Relaxed structures: Pm-3m HfIr3(100) on P4/mmm NbRu(101)

5 cells of HfIr3(100) on 6 of NbRu(101), with [02-1] along [010]; the film is strained by +3.9% and +3.8% in the plane and −3.0% along its normal. The learned potential PET-MAD placed the film on the substrate, for up to three pairs of terminations. DFT then relaxed up to 6 Å on each side of the interface, with the rest of the substrate held and the rest of the film rigid, and the same atoms of each slab alone.

The interface (15 Hf, 45 Ir, 36 Nb and 36 Ru atoms), relaxed in r2SCAN+rVV10:
132
Lattice="9.1159 0 0 0 9.118 0 0 0 36" pbc="T T F"
Nb 0.001 3.106 6.507
Nb 3.039 3.106 6.507
Nb 6.078 3.106 6.507
Nb 0.001 7.665 6.507
Nb 3.039 7.665 6.507
Nb 6.078 7.665 6.507
Ru 1.526 0.832 6.74
Ru 4.564 0.832 6.74
Ru 7.603 0.832 6.74
Ru 1.526 5.391 6.74
Ru 4.564 5.391 6.74
Ru 7.603 5.391 6.74
Ru 1.518 3.11 8.724
Ru 4.557 3.11 8.724
Ru 7.595 3.11 8.724
Ru 1.518 7.669 8.724
Ru 4.557 7.669 8.724
Ru 7.595 7.669 8.724
Nb 0.002 0.823 8.811
Nb 3.041 0.823 8.811
Nb 6.08 0.823 8.811
Nb 0.002 5.382 8.811
Nb 3.041 5.382 8.811
Nb 6.08 5.382 8.811
Ru 1.519 0.763 11.056
Ru 4.558 0.763 11.056
Ru 7.597 0.763 11.056
Nb 0 3.042 11.056
Nb 3.039 3.042 11.056
Nb 6.077 3.042 11.056
Ru 1.519 5.322 11.056
Ru 4.558 5.322 11.056
Ru 7.597 5.322 11.056
Nb 0 7.601 11.056
Nb 3.039 7.601 11.056
Nb 6.077 7.601 11.056
Nb 0.017 0.266 13.237
Nb 9.106 4.747 13.224
Nb 3.028 4.755 13.22
Nb 6.057 4.751 13.224
Nb 3.051 0.283 13.256
Nb 6.1 0.276 13.252
Ru 1.519 7.055 13.365
Ru 4.568 7.059 13.357
Ru 7.585 7.051 13.366
Ru 1.522 2.475 13.481
Ru 4.555 2.478 13.5
Ru 7.606 2.46 13.503
Ru 4.614 0.181 15.545
Ru 7.548 4.741 15.544
Nb 3.068 7.01 15.464
Nb 6.081 7.017 15.514
Nb 9.095 7.027 15.465
Ru 1.558 0.218 15.562
Ru 7.65 0.155 15.599
Nb 6.077 2.476 15.646
Ru 1.483 4.706 15.575
Ru 4.513 4.763 15.613
Nb 0.018 2.434 15.659
Nb 3.027 2.514 15.673
Ru 1.521 7.039 17.427
Ru 7.568 6.982 17.576
Ru 4.6 7.082 17.576
Ru 4.508 2.28 17.712
Ru 7.664 2.643 17.698
Nb 3.171 0.07 17.844
Nb 8.976 4.857 17.848
Ru 1.518 2.485 17.881
Nb 6.331 0.294 17.957
Nb 5.833 4.636 17.988
Nb 0.194 0.006 18.112
Nb 2.855 4.953 18.105
Ir 6.093 2.492 19.886
Ir 7.15 5.351 19.942
Ir 5.027 8.753 19.937
Ir 2.3 0.693 20.039
Ir 8.775 1.653 19.98
Ir 3.403 3.325 19.977
Ir 0.765 4.293 20.045
Ir 4.297 6.128 19.992
Ir 1.528 7.045 20.011
Ir 7.872 7.969 19.99
Ir 6.968 0.678 21.813
Ir 5.209 4.299 21.812
Hf 4.287 1.552 21.895
Ir 1.529 2.49 21.89
Hf 7.891 3.43 21.895
Hf 2.501 5.225 21.91
Ir 8.892 6.157 21.872
Hf 6.085 7.051 21.926
Ir 3.286 7.94 21.869
Hf 0.562 8.873 21.906
Ir 2.439 0.661 23.776
Ir 8.808 1.58 23.773
Ir 6.09 2.489 23.783
Ir 3.37 3.4 23.773
Ir 0.622 4.319 23.777
Ir 7.003 5.222 23.778
Ir 4.277 6.131 23.78
Ir 1.531 7.051 23.793
Ir 7.9 7.965 23.78
Ir 5.173 8.876 23.778
Hf 4.263 1.58 25.642
Hf 7.909 3.404 25.642
Hf 2.439 5.228 25.642
Hf 6.086 7.051 25.642
Hf 0.616 8.875 25.642
Ir 7.002 0.665 25.691
Ir 1.532 2.489 25.691
Ir 5.179 4.312 25.691
Ir 8.825 6.136 25.691
Ir 3.356 7.959 25.691
Ir 2.444 0.665 27.617
Ir 8.828 1.577 27.618
Ir 6.091 2.489 27.617
Ir 3.358 3.401 27.618
Ir 0.621 4.313 27.617
Ir 7.004 5.225 27.618
Ir 4.268 6.136 27.617
Ir 1.535 7.048 27.618
Ir 7.914 7.96 27.617
Ir 5.181 8.872 27.618
Ir 7.005 0.662 29.439
Hf 4.266 1.58 29.443
Ir 1.535 2.486 29.439
Hf 7.912 3.404 29.443
Ir 5.182 4.31 29.439
Hf 2.442 5.227 29.443
Ir 8.828 6.133 29.439
Hf 6.089 7.051 29.443
Ir 3.359 7.957 29.439
Hf 0.619 8.874 29.443

The strained slab of Pm-3m HfIr3(100) alone (15 Hf and 45 Ir atoms), relaxed in r2SCAN+rVV10:
60
Lattice="9.1159 0 0 0 9.118 0 0 0 22.4" pbc="T T F"
Ir 2.454 0.669 6.526
Ir 8.834 1.582 6.526
Ir 6.1 2.492 6.526
Ir 3.365 3.405 6.526
Ir 0.631 4.316 6.526
Ir 7.011 5.229 6.526
Ir 4.277 6.14 6.526
Ir 1.541 7.053 6.526
Ir 7.923 7.963 6.526
Ir 5.188 8.876 6.526
Ir 7.012 0.669 8.278
Hf 4.276 1.582 8.308
Ir 1.542 2.493 8.278
Hf 7.923 3.406 8.308
Ir 5.188 4.317 8.278
Hf 2.453 5.229 8.308
Ir 8.835 6.14 8.278
Hf 6.099 7.053 8.308
Ir 3.365 7.964 8.278
Hf 0.63 8.877 8.308
Ir 2.453 0.669 10.233
Ir 8.834 1.582 10.233
Ir 6.099 2.493 10.233
Ir 3.365 3.406 10.233
Ir 0.63 4.317 10.233
Ir 7.011 5.23 10.233
Ir 4.276 6.14 10.233
Ir 1.541 7.053 10.233
Ir 7.922 7.964 10.233
Ir 5.188 8.877 10.233
Ir 7.013 0.669 12.125
Hf 4.273 1.584 12.077
Ir 1.543 2.492 12.125
Hf 7.92 3.408 12.077
Ir 5.189 4.316 12.125
Hf 2.45 5.231 12.077
Ir 8.836 6.139 12.125
Hf 6.096 7.055 12.077
Ir 3.366 7.963 12.125
Hf 0.627 8.878 12.077
Ir 2.455 0.669 14.052
Ir 8.838 1.581 14.052
Ir 6.101 2.493 14.052
Ir 3.369 3.405 14.052
Ir 0.632 4.316 14.052
Ir 7.015 5.228 14.052
Ir 4.278 6.14 14.052
Ir 1.545 7.052 14.052
Ir 7.925 7.964 14.052
Ir 5.192 8.875 14.052
Ir 7.016 0.666 15.874
Hf 4.276 1.583 15.877
Ir 1.546 2.49 15.874
Hf 7.923 3.407 15.877
Ir 5.192 4.313 15.874
Hf 2.453 5.231 15.877
Ir 8.839 6.137 15.874
Hf 6.099 7.054 15.877
Ir 3.369 7.96 15.874
Hf 0.63 8.878 15.877

The interface (15 Hf, 45 Ir, 36 Nb and 36 Ru atoms), relaxed in r2SCAN+rVV10:
132
Lattice="9.1159 0 0 0 9.118 0 0 0 38.4" pbc="T T F"
Nb 0.001 3.106 7.676
Nb 3.039 3.106 7.676
Nb 6.078 3.106 7.676
Nb 0.001 7.665 7.676
Nb 3.039 7.665 7.676
Nb 6.078 7.665 7.676
Ru 1.526 0.832 7.909
Ru 4.564 0.832 7.909
Ru 7.603 0.832 7.909
Ru 1.526 5.391 7.909
Ru 4.564 5.391 7.909
Ru 7.603 5.391 7.909
Ru 1.518 3.11 9.893
Ru 4.557 3.11 9.893
Ru 7.595 3.11 9.893
Ru 1.518 7.669 9.893
Ru 4.557 7.669 9.893
Ru 7.595 7.669 9.893
Nb 0.002 0.823 9.98
Nb 3.041 0.823 9.98
Nb 6.08 0.823 9.98
Nb 0.002 5.382 9.98
Nb 3.041 5.382 9.98
Nb 6.08 5.382 9.98
Ru 1.519 0.763 12.225
Ru 4.558 0.763 12.225
Ru 7.597 0.763 12.225
Nb 0 3.042 12.225
Nb 3.039 3.042 12.225
Nb 6.077 3.042 12.225
Ru 1.519 5.322 12.225
Ru 4.558 5.322 12.225
Ru 7.597 5.322 12.225
Nb 0 7.601 12.225
Nb 3.039 7.601 12.225
Nb 6.077 7.601 12.225
Nb 0.017 0.23 14.391
Nb 3.049 0.221 14.376
Nb 6.081 0.241 14.401
Nb 3.037 4.762 14.389
Nb 6.073 4.775 14.371
Nb 9.103 4.782 14.385
Ru 1.531 2.445 14.627
Ru 4.557 2.455 14.633
Ru 7.586 2.469 14.628
Ru 1.501 7.035 14.597
Ru 4.562 7.029 14.596
Ru 7.611 7.028 14.595
Ru 4.587 0.224 16.722
Ru 7.629 0.218 16.697
Nb 0.002 2.464 16.716
Ru 1.49 4.697 16.692
Ru 4.532 4.683 16.724
Nb 3.005 7.001 16.684
Nb 6.118 7.034 16.688
Ru 1.552 0.173 16.787
Nb 3.058 2.445 16.778
Nb 6.056 2.484 16.782
Ru 7.57 4.735 16.783
Nb 0.001 7.022 16.765
Ru 4.558 7.021 18.649
Ru 7.625 2.416 18.852
Ru 1.488 2.528 18.852
Ru 1.491 6.778 18.853
Ru 7.633 7.27 18.856
Nb 0.239 0.257 19.046
Nb 8.885 4.675 19.041
Nb 6.12 0.208 19.078
Ru 4.558 2.459 19.052
Nb 2.998 4.718 19.077
Nb 6.005 4.949 19.122
Nb 3.115 9.092 19.128
Ir 0.001 2.459 21.198
Ir 7.268 5.944 21.219
Ir 1.848 8.107 21.219
Hf 4.559 7.025 21.336
Ir 5.392 0.628 21.394
Hf 2.693 1.718 21.367
Hf 6.428 3.215 21.368
Ir 3.728 4.302 21.393
Hf 1.011 5.315 21.45
Hf 8.109 8.732 21.453
Ir 0.896 0.668 23.162
Ir 7.304 1.54 23.189
Ir 1.814 3.389 23.187
Ir 8.223 4.262 23.162
Ir 5.537 5.188 23.188
Ir 2.761 6.157 23.183
Ir 0.001 7.024 23.213
Ir 6.357 7.89 23.184
Ir 3.581 8.86 23.188
Ir 4.56 2.465 23.259
Ir 5.469 0.635 25.137
Hf 2.721 1.547 25.119
Ir 0.002 2.464 25.131
Hf 6.397 3.382 25.119
Ir 3.65 4.292 25.137
Hf 0.909 5.196 25.118
Ir 7.291 6.106 25.138
Hf 4.559 7.023 25.117
Ir 1.827 7.939 25.138
Hf 8.21 8.851 25.118
Ir 0.913 0.64 26.995
Ir 7.294 1.553 26.996
Ir 4.559 2.464 26.995
Ir 1.825 3.377 26.996
Ir 8.206 4.288 26.995
Ir 5.471 5.2 26.996
Ir 2.736 6.111 26.995
Ir 0.002 7.024 26.996
Ir 6.382 7.935 26.995
Ir 3.648 8.847 26.996
Hf 2.738 1.557 28.895
Hf 6.385 3.381 28.895
Hf 0.915 5.204 28.895
Hf 4.562 7.028 28.895
Hf 8.208 8.851 28.895
Ir 5.47 0.639 28.956
Ir 0.001 2.463 28.956
Ir 3.647 4.287 28.956
Ir 7.293 6.11 28.956
Ir 1.824 7.934 28.956
Ir 0.92 0.638 30.683
Ir 7.293 1.551 30.683
Ir 4.567 2.462 30.683
Ir 1.823 3.374 30.683
Ir 8.213 4.285 30.683
Ir 5.469 5.198 30.683
Ir 2.744 6.109 30.683
Ir 0 7.022 30.683
Ir 6.39 7.932 30.683
Ir 3.646 8.845 30.683

The strained slab of Pm-3m HfIr3(100) alone (15 Hf and 45 Ir atoms), relaxed in r2SCAN+rVV10:
60
Lattice="9.1159 0 0 0 9.118 0 0 0 22.4" pbc="T T F"
Ir 5.472 0.637 6.598
Hf 2.735 1.552 6.588
Ir 0.003 2.461 6.598
Hf 6.381 3.375 6.588
Ir 3.649 4.285 6.598
Hf 0.912 5.199 6.588
Ir 7.295 6.108 6.598
Hf 4.558 7.022 6.588
Ir 1.826 7.932 6.598
Hf 8.204 8.846 6.588
Ir 0.913 0.638 8.373
Ir 7.294 1.55 8.373
Ir 4.559 2.461 8.373
Ir 1.825 3.374 8.373
Ir 8.206 4.285 8.373
Ir 5.471 5.197 8.373
Ir 2.736 6.109 8.373
Ir 0.002 7.021 8.373
Ir 6.383 7.932 8.373
Ir 3.648 8.845 8.373
Ir 5.471 0.638 10.326
Hf 2.736 1.55 10.322
Ir 0.002 2.462 10.326
Hf 6.383 3.374 10.322
Ir 3.648 4.285 10.326
Hf 0.913 5.198 10.322
Ir 7.295 6.109 10.326
Hf 4.559 7.021 10.322
Ir 1.825 7.933 10.326
Hf 8.206 8.845 10.322
Ir 0.913 0.638 12.189
Ir 7.295 1.551 12.189
Ir 4.559 2.462 12.189
Ir 1.825 3.374 12.189
Ir 8.206 4.285 12.189
Ir 5.471 5.198 12.189
Ir 2.736 6.109 12.189
Ir 0.002 7.021 12.189
Ir 6.383 7.933 12.189
Ir 3.648 8.845 12.189
Ir 5.47 0.637 14.15
Hf 2.739 1.554 14.089
Ir 0.001 2.461 14.15
Hf 6.385 3.378 14.089
Ir 3.647 4.284 14.15
Hf 0.916 5.202 14.089
Ir 7.294 6.108 14.15
Hf 4.562 7.025 14.089
Ir 1.824 7.931 14.15
Hf 8.208 8.849 14.089
Ir 0.921 0.635 15.876
Ir 7.293 1.548 15.877
Ir 4.567 2.459 15.876
Ir 1.823 3.372 15.877
Ir 8.213 4.283 15.876
Ir 5.47 5.196 15.877
Ir 2.744 6.106 15.876
Ir 0 7.019 15.877
Ir 6.39 7.93 15.876
Ir 3.646 8.843 15.877
